Relaxed structures from a DFT study of gaseous Pt(O2CH)2; name: bis(formato)platinum

They can include metastable forms and fragments. An ion may have rearranged or come apart. Learned potentials proposed many of the starting structures.

The neutral form of Pt(O2CH)2 (2 C, 2 H, 4 O and 1 Pt atoms, singlet), relaxed in ωB97X-D3(BJ):
9
pbc="F F F"
Pt 0 0 0
O 1.341 -0.315 -1.523
C 1.25 -1.563 -1.343
O 0.473 -1.953 -0.424
H 1.817 -2.273 -1.953
O -1.342 0.315 1.522
C -1.251 1.563 1.342
O -0.474 1.953 0.424
H -1.816 2.273 1.954

The cation of Pt(O2CH)2 (2 C, 2 H, 4 O and 1 Pt atoms, charge +1, doublet), relaxed in ωB97X-D3(BJ):
9
pbc="F F F"
Pt -0.002 -0.002 -0.001
O 0.883 0.201 -1.774
C 1.543 -0.878 -1.591
O 1.292 -1.44 -0.471
H 2.249 -1.279 -2.319
O -0.888 -0.204 1.771
C -1.542 0.878 1.591
O -1.292 1.44 0.472
H -2.243 1.284 2.322

The anion of Pt(O2CH)2 (2 C, 2 H, 4 O and 1 Pt atoms, charge -1, doublet), relaxed in ωB97X-D3(BJ):
9
pbc="F F F"
Pt 0.004 0 0.004
O 1.32 -0.648 -1.429
C 1.397 -1.926 -1.428
O 0.791 -2.701 -0.693
H 2.101 -2.321 -2.19
O -1.309 0.649 1.438
C -1.399 1.926 1.427
O -0.803 2.701 0.682
H -2.102 2.321 2.189
